Relaxed structures: Si0.09375Ge0.90625/Si0.34375Ge0.65625 on Si(001)

Each layer is strained to the substrate's lattice, and an alloy is one quasirandom cell.

A superlattice of the two layers (Ge75Si21), relaxed in r2SCAN:
96
Lattice="7.682 0 0 0 7.682 0 0 0 34.3222" pbc="T T T"
Si 0.013 0.019 0.733
Ge 3.847 3.846 0.739
Ge 7.676 3.82 0.72
Ge 3.826 7.675 0.76
Si 1.888 7.68 2.133
Ge 5.796 0.023 2.169
Ge 1.917 3.843 2.165
Ge 5.765 3.815 2.193
Ge 1.915 1.887 3.573
Si 5.766 1.913 3.602
Ge 1.911 5.796 3.577
Ge 5.769 5.765 3.607
Ge 3.862 1.913 5.013
Ge 7.66 1.915 5.02
Ge 0.005 5.766 5.049
Ge 3.834 5.769 5.037
Ge 3.843 0.005 6.487
Ge 7.68 0.006 6.489
Ge 0.002 3.834 6.482
Ge 3.839 3.836 6.481
Ge 1.921 0.005 7.934
Ge 5.761 0.001 7.937
Ge 1.917 3.836 7.94
Ge 5.766 3.84 7.943
Ge 1.916 1.916 9.391
Ge 5.767 1.912 9.395
Ge 1.916 5.765 9.39
Ge 5.767 5.77 9.394
Ge 3.838 1.914 10.833
Ge 3.842 5.767 10.838
Ge 0.005 1.888 10.857
Ge 0.001 5.794 10.862
Si 0.022 0.004 12.301
Ge 3.819 0.004 12.301
Ge 3.847 3.837 12.274
Ge 7.677 3.837 12.275
Si 1.896 0.003 13.697
Ge 5.789 0.028 13.713
Ge 1.921 3.84 13.71
Ge 5.761 3.811 13.736
Ge 1.916 1.895 15.134
Ge 1.918 5.788 15.127
Ge 5.762 5.766 15.144
Si 5.765 1.915 15.152
Ge 3.866 1.917 16.568
Ge 7.656 1.925 16.573
Ge 0.001 5.759 16.585
Ge 3.839 5.767 16.589
Ge 3.846 0.008 18.036
Ge 7.676 0.002 18.018
Ge 3.865 3.836 18.042
Ge 7.659 3.841 18.043
Ge 1.919 3.853 19.481
Si 5.764 3.859 19.469
Ge 1.91 7.67 19.47
Ge 5.771 7.665 19.483
Ge 1.889 1.913 20.921
Ge 5.793 1.952 20.894
Si 5.767 5.734 20.857
Si 1.916 5.769 20.874
Ge 3.847 1.898 22.325
Si 7.676 1.924 22.346
Ge 3.845 5.784 22.254
Ge 7.68 5.757 22.277
Si 7.654 0.005 23.687
Si 0.024 3.835 23.694
Ge 3.815 3.86 23.716
Si 3.87 7.662 23.708
Si 1.89 3.87 25.098
Ge 5.793 3.869 25.099
Ge 1.917 7.654 25.075
Si 5.766 7.652 25.075
Ge 1.916 1.949 26.492
Ge 5.764 1.888 26.486
Si 1.912 5.738 26.488
Si 5.769 5.789 26.483
Ge 3.844 1.928 27.94
Ge 7.678 1.922 27.945
Ge 3.844 5.756 27.879
Ge 7.678 5.762 27.885
Ge 3.874 3.858 29.386
Ge 7.649 3.861 29.376
Ge 0.006 7.664 29.355
Ge 3.834 7.668 29.356
Ge 1.914 3.871 30.807
Si 5.769 3.87 30.82
Ge 1.916 7.65 30.811
Ge 5.766 7.654 30.797
Ge 1.887 1.918 32.232
Ge 5.795 1.937 32.214
Si 5.767 5.749 32.203
Si 1.916 5.762 32.229
Ge 3.843 1.917 33.636
Ge 3.848 5.764 33.602
Ge 7.675 5.787 33.625
Si 7.68 1.895 33.66
